Relaxed structures from a DFT study of gaseous InMe(vinyl); name: methyl(vinyl)indium

They can include metastable forms and fragments. An ion may have rearranged or come apart. Learned potentials proposed many of the starting structures.

The neutral form of InMe(vinyl) (3 C, 6 H and 1 In atoms, doublet), relaxed in ωB97X-D3(BJ):
10
pbc="F F F"
In -1.522 -0.076 -0.511
C -0.165 1.287 -1.546
H 0.674 0.712 -1.948
H 0.224 2.013 -0.826
H -0.659 1.817 -2.358
C 0.686 -0.958 1.374
C -0.602 -1.177 1.114
H 1.281 -0.251 0.797
H 1.22 -1.471 2.174
H -1.137 -1.897 1.729

The cation of InMe(vinyl) (3 C, 6 H and 1 In atoms, charge +1, singlet), relaxed in ωB97X-D3(BJ):
10
pbc="F F F"
In -0.34 0.186 -0.382
C -0.33 1.573 -1.934
H 0.331 1.222 -2.728
H 0.023 2.534 -1.557
H -1.344 1.681 -2.322
C 0.761 -1.36 1.914
C -0.324 -1.181 1.161
H 1.69 -0.815 1.774
H 0.758 -2.083 2.726
H -1.226 -1.756 1.349

The anion of InMe(vinyl) (3 C, 6 H and 1 In atoms, charge -1, singlet), relaxed in ωB97X-D3(BJ):
10
pbc="F F F"
In -0.716 -0.694 1.24
C -0.9 -1.918 -0.682
H -1.461 -2.852 -0.563
H -1.396 -1.313 -1.455
H 0.104 -2.162 -1.058
C 0.923 2.04 0.856
C 0.482 0.954 0.212
H 1.499 2.845 0.385
H 0.721 2.184 1.92
H 0.744 0.915 -0.856
